Relaxed point defects in Ba2Y2Si2O9 (P21/c)

Each is one defect in a periodic cell, named by the atoms that it adds and removes. Nearby atoms may have rearranged, and its site needn't be the most stable one. Unless it was free, the lattice is the bulk crystal's, which may come from another functional.

One O vacancy (Ba16O71Si16Y16, charge +2), relaxed in r2SCAN:
119
Lattice="-3.8901 0 -10.4359 0 -11.584 0 -15.2718 0 -0.0213" pbc="T T T"
O -6.41 -8.472 -10.272
O -14.103 -8.412 -10.263
O -10.85 -8.332 -10.164
O -18.55 -8.359 -10.119
Y -14.389 -4.46 -9.938
Y -6.766 -4.521 -9.939
Y -18.199 -4.517 -9.808
Y -10.602 -4.502 -9.799
O -12.54 -5.643 -9.351
O -4.93 -5.632 -9.374
O -10.505 -10.813 -9.259
O -16.239 -5.655 -9.28
O -8.602 -5.65 -9.317
O -6.783 -10.896 -9.182
O -16.306 -8.964 -9.243
O -8.624 -8.9 -9.222
O -18.264 -10.841 -9.128
O -14.38 -10.831 -9.108
Si -14.666 -9.251 -9.001
Si -7.007 -9.302 -9.024
Si -10.252 -9.249 -8.972
Ba -4.835 -1.128 -8.999
Si -17.93 -9.274 -8.949
Ba -16.314 -1.038 -8.776
Ba -12.439 -1.019 -8.759
Ba -8.707 -1.056 -8.688
O -6.689 -2.938 -8.265
O -14.323 -2.935 -8.207
O -10.631 -2.934 -8.069
O -3.085 -2.878 -8.103
O -6.602 -8.781 -7.546
O -14.292 -8.656 -7.547
O -10.587 -8.743 -7.464
O -2.943 -8.747 -7.414
Ba -4.832 -6.788 -7.01
Ba -16.222 -6.78 -6.908
Ba -8.577 -6.788 -6.905
Ba -12.454 -6.742 -6.921
Si -14.678 -3.432 -6.704
Si -6.941 -3.375 -6.716
Si -10.2 -3.443 -6.601
Si -2.68 -3.417 -6.635
O -2.9 -5.008 -6.478
O -16.311 -3.058 -6.486
O -16.264 -11.414 -6.393
O -14.4 -4.986 -6.418
O -10.423 -5.022 -6.399
O -6.713 -4.941 -6.421
O -8.571 -3.008 -6.415
O -12.372 -11.462 -6.328
O -8.739 -11.373 -6.331
Y -14.282 -10.318 -5.929
Y -6.919 -10.195 -5.785
Y -10.647 -10.234 -5.717
Y -2.585 -10.085 -5.645
O -6.243 -2.381 -5.648
O -14.095 -2.506 -5.511
O -10.782 -2.581 -5.357
O -3.246 -2.559 -5.383
O -4.932 -9.334 -5.012
O -15.955 -8.975 -5.048
O -12.731 -9.044 -4.955
O -8.294 -8.819 -5.019
Y -16.221 -1.342 -4.757
Y -8.684 -1.292 -4.685
Y -12.472 -1.276 -4.566
O -4.889 -6.743 -4.218
Y -4.817 -1.358 -4.238
O -6.74 -0.111 -4.191
O -2.897 -0.097 -4.206
O -14.425 -0.115 -4.149
O -10.494 -0.115 -4.051
O -10.534 -8.505 -3.977
O -2.844 -8.44 -3.956
O -12.413 -6.564 -4.031
O -16.228 -6.528 -3.997
O -8.743 -6.49 -3.855
Si -4.516 -8.258 -3.843
Si -16.483 -8.089 -3.787
Si -12.159 -8.122 -3.751
Si -8.943 -8.071 -3.734
Ba -6.726 -4.884 -3.563
Ba -2.972 -4.881 -3.633
Ba -14.322 -4.781 -3.497
Ba -10.605 -4.708 -3.511
O -16.303 -2.902 -3.085
O -8.502 -2.831 -2.996
O -4.87 -3.12 -2.87
O -12.592 -2.817 -2.863
O -16.086 -8.667 -2.346
O -8.504 -8.683 -2.314
O -4.88 -8.683 -2.319
O -12.508 -8.632 -2.251
Ba -14.327 -10.6 -1.724
Ba -6.725 -10.586 -1.666
Ba -2.838 -10.507 -1.706
O -4.711 -0.825 -1.732
Ba -10.487 -10.521 -1.641
Si -1.278 -2.381 -1.555
Si -4.495 -2.408 -1.46
Si -8.879 -2.332 -1.494
Si -12.133 -2.309 -1.403
O -10.504 -2.701 -1.286
O -1.046 -0.799 -1.335
O -2.962 -5.975 -1.18
O -2.881 -2.745 -1.176
O -8.63 -0.764 -1.246
O -12.366 -0.732 -1.18
O -14.24 -5.943 -1.083
O -10.582 -5.938 -1.138
O -6.609 -5.92 -1.107
Y -8.588 -7.056 -0.643
Y -0.932 -7.075 -0.643
Y -12.413 -7.124 -0.504
Y -4.831 -7.137 -0.537
O -0.561 -3.22 -0.379
O -8.295 -3.226 -0.284
O -12.66 -3.179 -0.145
O -5.142 -3.036 -0.139

One O vacancy (Ba16O71Si16Y16, charge +1, atomic moments summing to 0.4 μB), loosely relaxed in r2SCAN:
119
Lattice="-3.8901 0 -10.4359 0 -11.584 0 -15.2718 0 -0.0213" pbc="T T T"
O -14.073 -8.412 -10.27
O -6.431 -8.422 -10.283
O -10.87 -8.33 -10.167
O -18.52 -8.317 -10.14
Y -14.372 -4.462 -9.934
Y -6.701 -4.487 -9.913
Y -18.205 -4.512 -9.789
Y -10.592 -4.486 -9.808
O -12.535 -5.647 -9.356
O -6.839 -10.869 -9.286
O -18.196 -10.815 -9.255
O -10.482 -10.814 -9.276
O -4.909 -5.655 -9.347
O -16.232 -5.647 -9.286
O -8.585 -5.605 -9.316
O -16.283 -8.908 -9.245
O -8.639 -8.847 -9.215
O -14.398 -10.83 -9.133
Si -7.025 -9.283 -9.052
Si -17.905 -9.257 -8.982
Si -14.652 -9.245 -9.013
Si -10.259 -9.246 -8.985
Ba -4.826 -1.037 -8.88
Ba -16.321 -1.044 -8.779
Ba -12.437 -1.007 -8.764
Ba -8.689 -1.071 -8.687
O -14.321 -2.932 -8.204
O -6.658 -2.932 -8.193
O -10.656 -2.932 -8.073
O -3.066 -2.885 -8.093
O -6.601 -8.792 -7.572
O -14.272 -8.672 -7.552
O -10.608 -8.762 -7.473
O -2.943 -8.768 -7.441
Ba -4.831 -6.816 -6.97
Ba -16.228 -6.813 -6.917
Ba -12.456 -6.762 -6.934
Ba -8.596 -6.829 -6.927
Si -14.67 -3.443 -6.704
Si -6.972 -3.433 -6.676
Si -10.229 -3.462 -6.612
Si -2.664 -3.434 -6.629
O -6.753 -5.013 -6.453
O -2.889 -5.026 -6.486
O -16.297 -3.077 -6.47
O -16.28 -11.44 -6.394
O -14.397 -5.004 -6.443
O -10.447 -5.043 -6.426
O -8.602 -3.046 -6.429
O -12.373 -11.468 -6.327
O -8.729 -11.405 -6.343
Y -14.307 -10.329 -5.92
Y -6.834 -10.252 -5.815
Y -10.617 -10.256 -5.724
Y -2.693 -10.165 -5.666
O -14.076 -2.538 -5.503
O -6.337 -2.549 -5.483
O -10.804 -2.61 -5.36
O -3.221 -2.598 -5.36
O -15.985 -8.999 -5.073
O -8.284 -8.854 -5.045
O -5.005 -9.233 -4.949
O -12.744 -9.054 -4.946
Y -16.232 -1.342 -4.737
Y -8.655 -1.315 -4.688
Y -12.467 -1.282 -4.566
Y -4.819 -1.331 -4.328
O -6.779 -0.131 -4.165
O -4.832 -6.668 -4.142
O -14.418 -0.129 -4.149
O -10.489 -0.13 -4.055
O -2.832 -0.121 -4.136
O -10.526 -8.504 -4.008
O -2.858 -8.465 -3.96
O -12.41 -6.568 -4.037
O -16.243 -6.544 -4.022
O -8.721 -6.503 -3.881
Si -4.512 -8.201 -3.79
Si -16.498 -8.111 -3.813
Si -12.15 -8.127 -3.76
Si -8.923 -8.088 -3.771
Ba -6.713 -4.847 -3.567
Ba -2.942 -4.83 -3.612
Ba -14.325 -4.786 -3.522
Ba -10.594 -4.719 -3.524
O -16.271 -2.879 -3.019
O -8.53 -2.84 -2.979
O -4.856 -3.096 -2.889
O -12.586 -2.843 -2.871
O -16.086 -8.659 -2.36
O -8.505 -8.681 -2.334
O -12.483 -8.624 -2.252
O -4.859 -8.639 -2.266
O -4.73 -0.788 -1.759
Ba -14.327 -10.592 -1.731
Ba -6.717 -10.576 -1.694
Ba -10.481 -10.518 -1.655
Ba -2.827 -10.516 -1.705
Si -4.516 -2.366 -1.485
Si -1.286 -2.358 -1.491
Si -8.896 -2.333 -1.48
Si -12.144 -2.315 -1.413
O -10.52 -2.706 -1.268
O -1.01 -0.788 -1.26
O -2.926 -5.929 -1.164
O -2.905 -2.691 -1.153
O -8.638 -0.767 -1.225
O -12.365 -0.733 -1.221
O -14.241 -5.914 -1.097
O -10.578 -5.928 -1.146
O -6.6 -5.906 -1.103
Y -8.576 -7.051 -0.663
Y -0.927 -7.062 -0.654
Y -12.42 -7.107 -0.515
Y -4.794 -7.095 -0.526
O -8.321 -3.232 -0.269
O -0.641 -3.243 -0.302
O -12.696 -3.164 -0.153
O -5.197 -2.982 -0.172

One Ba vacancy (Ba15O72Si16Y16, charge -2), relaxed in r2SCAN:
119
Lattice="-3.8901 0 -10.4359 0 -11.584 0 -15.2718 0 -0.0213" pbc="T T T"
O -14.071 -8.423 -10.302
O -6.378 -8.492 -10.171
O -18.468 -8.315 -10.162
O -10.864 -8.337 -10.145
Y -14.368 -4.486 -9.954
Y -6.748 -4.483 -9.946
Y -18.234 -4.541 -9.771
Y -10.561 -4.549 -9.789
O -12.55 -5.678 -9.366
O -18.16 -10.806 -9.29
O -16.196 -5.661 -9.327
O -8.599 -5.692 -9.265
O -4.924 -5.667 -9.322
O -14.41 -10.849 -9.225
O -10.559 -10.813 -9.195
O -16.261 -8.89 -9.218
O -8.642 -8.935 -9.216
Si -17.887 -9.256 -8.986
Si -14.637 -9.266 -9.049
Si -10.269 -9.254 -8.958
Si -7.016 -9.228 -8.903
Ba -16.332 -1.033 -8.809
Ba -12.447 -0.999 -8.755
Ba -8.663 -1.028 -8.815
Ba -4.84 -0.964 -8.795
O -6.769 -10.79 -8.594
O -6.693 -2.966 -8.199
O -14.32 -2.948 -8.223
O -18.295 -2.831 -8.155
O -10.655 -2.9 -8.122
O -14.217 -8.729 -7.589
O -2.965 -8.767 -7.46
O -10.601 -8.731 -7.455
O -6.699 -8.5 -7.486
Ba -16.222 -6.868 -6.953
Ba -12.482 -6.793 -6.928
Ba -4.822 -6.778 -6.92
Ba -8.621 -6.817 -6.845
O -2.822 -5.049 -6.703
Si -7.027 -3.45 -6.686
Si -2.627 -3.456 -6.698
Si -14.655 -3.449 -6.712
Si -10.28 -3.439 -6.65
O -14.4 -5.016 -6.469
O -10.539 -5.022 -6.494
O -16.28 -3.066 -6.471
O -8.749 -11.469 -6.375
O -16.297 -11.437 -6.418
O -6.766 -5.009 -6.397
O -8.653 -3.097 -6.434
O -12.385 -11.461 -6.315
O -4.704 -11.456 -6.326
Y -6.681 -10.328 -6.013
Y -14.353 -10.316 -5.887
Y -10.544 -10.287 -5.74
Y -2.912 -10.249 -5.654
O -14.028 -2.561 -5.522
O -6.43 -2.524 -5.508
O -3.262 -2.737 -5.404
O -10.866 -2.612 -5.397
O -15.977 -8.957 -5.089
O -8.332 -8.997 -5.073
O -5.093 -9.054 -4.966
O -12.766 -9.024 -4.959
Y -16.265 -1.306 -4.728
Y -8.575 -1.291 -4.708
Y -4.787 -1.261 -4.585
Y -12.472 -1.261 -4.549
O -16.338 -6.46 -4.199
O -4.771 -6.524 -4.152
O -2.816 -0.229 -4.172
O -14.432 -0.132 -4.153
O -6.767 -0.11 -4.188
O -10.471 -0.143 -4.066
O -10.526 -8.513 -4.005
O -2.89 -8.405 -4.023
O -12.396 -6.572 -4.009
Si -16.546 -8.035 -3.877
O -8.662 -6.57 -3.947
Si -8.889 -8.164 -3.809
Si -12.149 -8.144 -3.756
Si -4.516 -8.086 -3.799
Ba -10.561 -4.733 -3.569
Ba -14.351 -4.816 -3.51
Ba -6.681 -4.8 -3.51
Ba -2.939 -4.734 -3.541
O -8.573 -2.85 -2.992
O -16.192 -2.845 -3.016
O -12.525 -2.907 -2.894
O -4.925 -2.852 -2.872
O -16.02 -8.423 -2.423
O -12.486 -8.656 -2.255
O -8.486 -8.711 -2.347
O -4.945 -8.469 -2.3
Ba -6.497 -10.577 -1.771
Ba -14.623 -10.555 -1.742
Ba -10.473 -10.551 -1.687
Si -1.252 -2.371 -1.468
Si -8.878 -2.326 -1.483
Si -12.15 -2.321 -1.435
Si -4.499 -2.338 -1.397
O -2.876 -2.733 -1.251
O -12.415 -0.739 -1.322
O -2.941 -5.974 -1.15
O -10.554 -5.932 -1.188
O -10.511 -2.663 -1.211
O -8.587 -0.765 -1.245
O -14.239 -5.923 -1.09
O -6.603 -5.938 -1.093
O -0.927 -0.863 -1.1
O -4.793 -0.802 -1.112
Y -8.556 -7.083 -0.69
Y -0.974 -7.121 -0.599
Y -4.76 -7.182 -0.493
Y -12.443 -7.12 -0.545
O -0.684 -3.386 -0.336
O -8.264 -3.251 -0.307
O -5.021 -3.272 -0.17
O -12.722 -3.165 -0.18

One Ba vacancy (Ba15O72Si16Y16, charge -1, atomic moments summing to 0.8 μB), loosely relaxed in r2SCAN:
119
Lattice="-3.8901 0 -10.4359 0 -11.584 0 -15.2718 0 -0.0213" pbc="T T T"
O -14.058 -8.431 -10.283
O -18.453 -8.297 -10.154
O -10.834 -8.321 -10.151
O -6.314 -8.531 -10.144
Y -14.365 -4.475 -9.965
Y -6.764 -4.49 -9.943
Y -18.239 -4.516 -9.763
Y -10.569 -4.539 -9.793
O -12.55 -5.675 -9.366
O -18.156 -10.801 -9.285
O -8.605 -5.685 -9.273
O -16.198 -5.646 -9.318
O -4.931 -5.645 -9.339
O -14.42 -10.845 -9.17
O -10.553 -10.812 -9.234
O -8.616 -8.96 -9.234
O -16.258 -8.88 -9.2
Si -14.636 -9.256 -9.027
Si -10.25 -9.259 -8.973
Si -17.88 -9.25 -8.99
Si -6.993 -9.236 -8.884
Ba -16.33 -1.043 -8.805
Ba -12.437 -0.999 -8.76
Ba -8.668 -1.02 -8.838
Ba -4.831 -0.97 -8.836
O -6.743 -10.793 -8.523
O -6.693 -2.954 -8.208
O -14.319 -2.946 -8.214
O -10.661 -2.892 -8.13
O -18.294 -2.784 -8.14
O -14.229 -8.711 -7.566
O -2.964 -8.774 -7.454
O -10.586 -8.748 -7.467
O -6.702 -8.494 -7.468
Ba -16.221 -6.822 -6.951
Ba -12.466 -6.792 -6.932
Ba -4.834 -6.762 -6.938
Ba -8.642 -6.827 -6.85
O -2.859 -5.007 -6.711
Si -7.045 -3.465 -6.71
Si -14.652 -3.45 -6.71
Si -10.287 -3.441 -6.662
Si -2.641 -3.416 -6.686
O -10.546 -5.021 -6.501
O -16.28 -3.079 -6.456
O -8.757 -11.473 -6.382
O -14.375 -5.004 -6.437
O -6.779 -5.021 -6.427
O -8.661 -3.1 -6.45
O -16.353 -11.467 -6.341
O -12.386 -11.456 -6.313
O -4.625 -11.496 -6.257
Y -6.698 -10.322 -6.005
Y -14.333 -10.295 -5.886
Y -10.543 -10.278 -5.745
Y -2.907 -10.183 -5.702
O -6.45 -2.558 -5.512
O -14.07 -2.516 -5.517
O -3.259 -2.685 -5.385
O -10.863 -2.608 -5.405
O -16.002 -8.966 -5.109
O -8.321 -9.011 -5.064
O -5.069 -9.074 -4.984
O -12.776 -9.024 -4.947
Y -16.072 -1.39 -4.735
Y -8.625 -1.31 -4.721
Y -4.914 -1.328 -4.564
Y -12.431 -1.251 -4.541
O -16.36 -6.466 -4.222
O -4.757 -6.539 -4.17
O -6.792 -0.133 -4.205
O -2.809 -0.29 -4.093
O -14.394 -0.127 -4.143
O -10.474 -0.143 -4.062
O -10.526 -8.533 -4.01
O -2.888 -8.445 -4.003
O -12.384 -6.577 -4.003
O -8.674 -6.581 -3.953
Si -16.545 -8.039 -3.883
Si -8.892 -8.174 -3.805
Si -4.516 -8.098 -3.805
Si -12.144 -8.148 -3.746
Ba -10.57 -4.737 -3.568
Ba -14.329 -4.859 -3.495
Ba -6.7 -4.839 -3.521
Ba -2.947 -4.735 -3.538
O -16.171 -2.873 -3.013
O -8.57 -2.853 -2.997
O -12.541 -2.905 -2.897
O -4.948 -2.9 -2.876
O -15.982 -8.409 -2.439
O -8.491 -8.715 -2.341
O -4.968 -8.472 -2.312
O -12.479 -8.654 -2.243
Ba -6.519 -10.577 -1.762
Ba -14.6 -10.538 -1.722
Ba -10.476 -10.545 -1.675
Si -1.264 -2.359 -1.481
Si -8.881 -2.325 -1.49
Si -4.496 -2.354 -1.417
Si -12.158 -2.318 -1.44
O -2.878 -2.79 -1.287
O -12.428 -0.735 -1.328
O -10.555 -5.93 -1.186
O -10.516 -2.652 -1.228
O -8.584 -0.766 -1.245
O -4.742 -0.795 -1.208
O -1.016 -0.814 -1.201
O -2.94 -5.988 -1.147
O -14.249 -5.903 -1.077
O -6.61 -5.931 -1.099
Y -8.563 -7.083 -0.685
Y -0.975 -7.126 -0.596
Y -4.789 -7.175 -0.503
Y -12.447 -7.1 -0.542
O -8.283 -3.253 -0.308
O -0.659 -3.288 -0.3
O -12.715 -3.153 -0.172
O -5.037 -3.229 -0.16

One Y vacancy (Ba16O72Si16Y15, charge -3), loosely relaxed in r2SCAN:
119
Lattice="-3.8901 0 -10.4359 0 -11.584 0 -15.2718 0 -0.0213" pbc="T T T"
O -18.428 -8.354 -10.432
O -14.158 -8.368 -10.36
O -6.485 -8.311 -10.301
O -11.055 -8.421 -10.113
Y -14.43 -4.499 -9.918
Y -6.691 -4.461 -9.902
Y -18.218 -4.554 -9.788
Y -10.561 -4.529 -9.761
O -14.425 -10.828 -9.396
O -4.89 -5.697 -9.397
O -12.564 -5.648 -9.359
O -18.213 -10.755 -9.339
O -6.82 -10.802 -9.341
O -8.71 -8.877 -9.334
O -16.22 -5.703 -9.312
O -8.566 -5.662 -9.271
O -10.536 -10.847 -9.162
O -16.303 -8.892 -9.238
Si -14.678 -9.268 -9.114
Si -17.972 -9.182 -9.103
Si -7.066 -9.232 -9.107
Si -10.309 -9.266 -8.968
Ba -16.36 -0.979 -8.76
Ba -12.529 -0.986 -8.698
Ba -8.647 -1.048 -8.735
Ba -4.808 -0.944 -8.733
O -14.399 -2.996 -8.189
O -6.609 -2.959 -8.13
O -18.222 -2.94 -8.145
O -10.715 -2.876 -8.111
O -3.126 -8.492 -7.719
O -14.219 -8.777 -7.649
O -6.717 -8.733 -7.613
O -10.572 -8.728 -7.459
Ba -12.524 -6.808 -6.952
Ba -16.345 -7.044 -6.945
Ba -4.868 -6.86 -6.876
Ba -8.603 -6.849 -6.911
Si -14.693 -3.508 -6.672
Si -10.282 -3.453 -6.668
Si -2.624 -3.512 -6.651
O -10.523 -5.044 -6.563
Si -7.025 -3.462 -6.641
O -14.506 -5.098 -6.459
O -2.818 -5.108 -6.53
O -8.659 -3.089 -6.522
O -15.838 -0.064 -6.487
O -8.714 -11.453 -6.362
O -6.784 -5.032 -6.402
O -5.214 -0.119 -6.425
O -12.344 -11.465 -6.307
O -16.294 -3.113 -6.328
Y -6.694 -10.281 -5.853
Y -14.308 -10.284 -5.834
Y -10.528 -10.262 -5.726
O -13.932 -2.68 -5.516
O -3.352 -2.72 -5.463
O -10.826 -2.654 -5.378
O -6.528 -2.614 -5.36
O -8.442 -8.949 -5.106
O -12.577 -9.011 -5.043
O -5.341 -8.852 -4.857
O -15.609 -8.649 -4.933
Y -8.554 -1.308 -4.702
Y -16.292 -1.206 -4.727
Y -12.458 -1.287 -4.577
Y -4.793 -1.216 -4.638
O -2.845 -8.295 -4.123
O -12.38 -6.546 -4.079
O -14.356 -0.126 -4.089
O -10.467 -0.147 -4.069
O -8.65 -6.514 -4.003
O -6.83 -0.089 -4.048
O -4.746 -6.476 -3.904
O -2.843 -0.425 -3.893
O -10.498 -8.462 -3.837
Si -12.121 -8.106 -3.789
Si -8.876 -8.096 -3.809
Si -4.46 -8.069 -3.769
Si -16.524 -8.108 -3.726
Ba -14.307 -4.774 -3.553
Ba -10.546 -4.727 -3.572
Ba -2.905 -4.679 -3.554
Ba -6.674 -4.765 -3.496
O -16.269 -6.528 -3.391
O -16.132 -2.837 -2.997
O -8.59 -2.837 -2.973
O -12.474 -2.887 -2.865
O -4.932 -2.864 -2.847
O -8.381 -8.628 -2.371
O -0.989 -8.869 -2.298
O -12.562 -8.617 -2.318
O -4.718 -8.616 -2.244
Ba -2.87 -10.612 -1.76
Ba -14.346 -10.6 -1.713
Ba -6.66 -10.564 -1.69
Ba -10.449 -10.516 -1.734
Si -8.859 -2.321 -1.457
Si -1.23 -2.337 -1.477
Si -12.096 -2.332 -1.398
Si -4.499 -2.339 -1.391
O -12.328 -0.749 -1.261
O -10.562 -5.904 -1.197
O -2.954 -5.844 -1.154
O -10.471 -2.7 -1.153
O -2.859 -2.681 -1.236
O -8.617 -0.751 -1.218
O -0.954 -0.787 -1.184
O -14.197 -5.875 -1.134
O -6.61 -5.94 -1.056
O -4.789 -0.779 -1.142
Y -0.929 -7.034 -0.828
Y -8.579 -7.05 -0.665
Y -12.441 -7.132 -0.561
Y -4.693 -7.064 -0.562
O -0.649 -3.273 -0.286
O -8.183 -3.216 -0.303
O -12.688 -3.184 -0.161
O -5.009 -3.217 -0.123

One Y vacancy (Ba16O72Si16Y15, charge -2, atomic moments summing to 0.8 μB), relaxed in r2SCAN:
119
Lattice="-3.8901 0 -10.4359 0 -11.584 0 -15.2718 0 -0.0213" pbc="T T T"
O -14.144 -8.373 -10.355
O -18.43 -8.348 -10.417
O -6.459 -8.331 -10.274
O -10.989 -8.378 -10.14
Y -14.423 -4.487 -9.926
Y -6.704 -4.474 -9.901
Y -18.218 -4.547 -9.778
Y -10.577 -4.516 -9.766
O -14.429 -10.83 -9.38
O -4.898 -5.687 -9.396
O -12.566 -5.647 -9.361
O -18.217 -10.754 -9.332
O -6.82 -10.8 -9.298
O -8.689 -8.868 -9.302
O -16.216 -5.691 -9.303
O -8.58 -5.649 -9.271
O -10.531 -10.83 -9.211
O -16.302 -8.889 -9.239
Si -14.679 -9.267 -9.111
Si -17.971 -9.18 -9.092
Si -7.054 -9.224 -9.065
Si -10.297 -9.255 -8.982
Ba -16.379 -0.982 -8.764
Ba -12.513 -0.977 -8.724
Ba -8.668 -1.046 -8.747
Ba -4.804 -0.951 -8.746
O -14.378 -2.995 -8.172
O -18.267 -2.926 -8.135
O -10.721 -2.876 -8.115
O -6.637 -2.949 -8.146
O -3.116 -8.494 -7.703
O -14.221 -8.768 -7.648
O -6.702 -8.724 -7.578
O -10.588 -8.735 -7.472
Ba -12.53 -6.799 -6.951
Ba -16.337 -7.031 -6.944
Ba -8.612 -6.856 -6.91
Ba -4.868 -6.869 -6.869
Si -14.709 -3.506 -6.668
Si -10.296 -3.464 -6.677
Si -7.05 -3.478 -6.668
O -10.531 -5.053 -6.571
Si -2.661 -3.508 -6.647
O -2.835 -5.107 -6.541
O -8.676 -3.095 -6.516
O -15.815 -0.058 -6.471
O -8.712 -11.457 -6.369
O -14.487 -5.077 -6.406
O -6.795 -5.042 -6.43
O -16.32 -3.117 -6.362
O -5.187 -0.131 -6.41
O -12.329 -11.46 -6.317
Y -6.702 -10.278 -5.849
Y -14.275 -10.243 -5.848
Y -10.522 -10.247 -5.73
O -14.042 -2.61 -5.485
O -10.852 -2.672 -5.387
O -3.387 -2.739 -5.44
O -6.548 -2.634 -5.383
O -8.431 -8.955 -5.103
O -12.568 -9.003 -5.04
O -15.605 -8.661 -4.93
O -5.338 -8.906 -4.821
Y -16.019 -1.302 -4.784
Y -8.596 -1.322 -4.709
Y -4.911 -1.294 -4.673
Y -12.412 -1.276 -4.577
O -2.841 -8.336 -4.105
O -12.373 -6.542 -4.071
O -10.464 -0.15 -4.071
O -14.295 -0.113 -4.093
O -6.841 -0.131 -4.072
O -8.65 -6.516 -4.004
O -4.744 -6.504 -3.923
O -2.773 -0.394 -3.946
O -10.492 -8.468 -3.847
Si -12.112 -8.101 -3.782
Si -8.872 -8.099 -3.809
Si -4.456 -8.093 -3.757
Si -16.518 -8.117 -3.723
Ba -10.549 -4.728 -3.56
Ba -14.301 -4.795 -3.522
Ba -6.671 -4.795 -3.504
Ba -2.911 -4.709 -3.549
O -16.276 -6.534 -3.402
O -16.16 -2.834 -3.008
O -8.581 -2.843 -2.978
O -12.494 -2.876 -2.871
O -4.921 -2.867 -2.864
O -8.381 -8.63 -2.369
O -0.975 -8.865 -2.289
O -12.551 -8.614 -2.312
O -4.711 -8.62 -2.224
Ba -14.333 -10.59 -1.697
Ba -6.667 -10.564 -1.71
Ba -10.449 -10.514 -1.722
Ba -2.857 -10.521 -1.626
Si -8.868 -2.323 -1.466
Si -1.239 -2.338 -1.481
Si -12.107 -2.328 -1.403
Si -4.497 -2.337 -1.405
O -12.332 -0.745 -1.256
O -10.565 -5.902 -1.193
O -10.482 -2.7 -1.179
O -2.863 -2.703 -1.241
O -8.617 -0.754 -1.226
O -4.739 -0.759 -1.214
O -0.998 -0.773 -1.228
O -14.202 -5.872 -1.118
O -6.615 -5.918 -1.067
O -2.968 -5.862 -1.144
Y -0.926 -7.029 -0.812
Y -8.583 -7.045 -0.671
Y -12.439 -7.127 -0.552
Y -4.736 -7.065 -0.549
O -8.215 -3.219 -0.299
O -0.634 -3.246 -0.288
O -12.69 -3.177 -0.158
O -5.036 -3.181 -0.132

One Si vacancy (Ba16O72Si15Y16, charge -4), relaxed in r2SCAN:
119
Lattice="-3.8901 0 -10.4359 0 -11.584 0 -15.2718 0 -0.0213" pbc="T T T"
O -6.475 -8.327 -10.299
O -18.459 -7.969 -10.32
O -10.632 -8.245 -10.234
O -13.264 -8.84 -10.126
Y -14.436 -4.541 -9.977
Y -6.761 -4.443 -9.954
Y -18.254 -4.479 -9.853
O -15.836 -8.872 -9.811
Y -10.59 -4.497 -9.794
O -6.787 -10.828 -9.355
O -12.54 -5.656 -9.361
O -16.279 -5.604 -9.397
O -4.96 -5.576 -9.435
O -10.502 -10.775 -9.312
O -8.625 -5.612 -9.265
O -14.38 -10.995 -9.169
Si -14.44 -9.372 -9.143
Si -6.968 -9.254 -9.068
O -8.594 -8.879 -9.091
Si -10.227 -9.218 -9.01
Ba -4.928 -1.116 -8.759
Ba -8.674 -1.011 -8.783
Ba -16.299 -1.067 -8.734
Ba -12.447 -1.004 -8.742
O -18.292 -11.184 -8.58
O -14.292 -3.047 -8.242
O -6.784 -3.007 -8.156
O -3.035 -2.998 -8.075
O -10.638 -2.914 -8.071
O -14.265 -8.814 -7.622
O -6.53 -8.798 -7.58
O -10.662 -8.736 -7.521
Ba -16.319 -7.127 -7.219
Ba -4.779 -6.834 -7.052
Ba -12.573 -6.822 -6.951
Ba -8.598 -6.854 -6.945
O -3.013 -8.481 -6.831
Si -14.647 -3.519 -6.731
Si -10.286 -3.479 -6.601
Si -7.055 -3.509 -6.642
Si -2.578 -3.493 -6.613
Y -3.038 -10.488 -6.461
O -14.533 -5.102 -6.475
O -10.55 -5.062 -6.466
O -8.754 -11.47 -6.392
O -16.215 -11.414 -6.394
O -6.797 -5.071 -6.391
O -2.729 -5.076 -6.389
O -8.664 -3.136 -6.357
O -16.235 -3.012 -6.442
O -5.044 -0.007 -6.372
O -12.365 -11.459 -6.328
Y -14.367 -10.26 -5.828
Y -6.755 -10.302 -5.829
Y -10.602 -10.241 -5.744
O -13.877 -2.688 -5.585
O -6.409 -2.628 -5.459
O -3.213 -2.632 -5.396
O -10.842 -2.628 -5.344
O -12.618 -9.013 -5.068
O -8.458 -8.936 -5.141
O -15.645 -8.64 -4.96
O -5.243 -9.131 -4.768
Y -8.69 -1.312 -4.686
Y -16.338 -1.206 -4.705
Y -12.523 -1.254 -4.563
Y -4.857 -1.255 -4.569
O -14.43 -0.183 -4.211
O -2.921 -0.136 -4.216
O -12.449 -6.552 -4.077
O -4.751 -6.612 -4.057
O -8.706 -6.491 -4.097
O -6.885 -0.158 -4.103
O -10.499 -0.103 -4.067
O -10.545 -8.45 -3.887
O -2.814 -8.483 -3.861
Si -8.928 -8.065 -3.859
Si -4.445 -8.172 -3.751
Si -12.187 -8.115 -3.795
Si -16.466 -8.152 -3.672
Ba -14.385 -4.752 -3.635
Ba -6.667 -4.839 -3.56
Ba -2.938 -4.789 -3.589
Ba -10.615 -4.755 -3.519
O -16.298 -6.561 -3.361
O -8.577 -2.878 -2.989
O -16.24 -2.805 -3.009
O -4.903 -2.914 -2.886
O -12.569 -2.841 -2.867
O -8.403 -8.578 -2.432
O -16.071 -8.894 -2.279
O -12.622 -8.636 -2.337
O -4.808 -8.599 -2.205
Ba -2.821 -10.517 -1.825
Ba -6.739 -10.518 -1.735
Ba -10.544 -10.429 -1.673
Si -8.908 -2.326 -1.494
Si -1.264 -2.263 -1.487
Si -12.146 -2.285 -1.412
Si -4.527 -2.3 -1.445
O -4.803 -0.718 -1.364
O -14.29 -5.663 -1.258
O -8.692 -0.749 -1.295
O -10.49 -6.047 -1.166
O -3.065 -5.816 -1.177
O -10.522 -2.74 -1.249
O -2.896 -2.597 -1.2
O -12.339 -0.703 -1.229
O -0.971 -0.707 -1.24
O -6.607 -5.863 -1.112
Ba -14.311 -10.322 -0.75
Y -0.906 -6.991 -0.83
Y -12.707 -7.129 -0.572
Y -8.509 -7.098 -0.646
Y -4.763 -7.098 -0.514
O -8.252 -3.18 -0.294
O -0.675 -3.164 -0.287
O -12.716 -3.121 -0.161
O -5.106 -3.095 -0.162
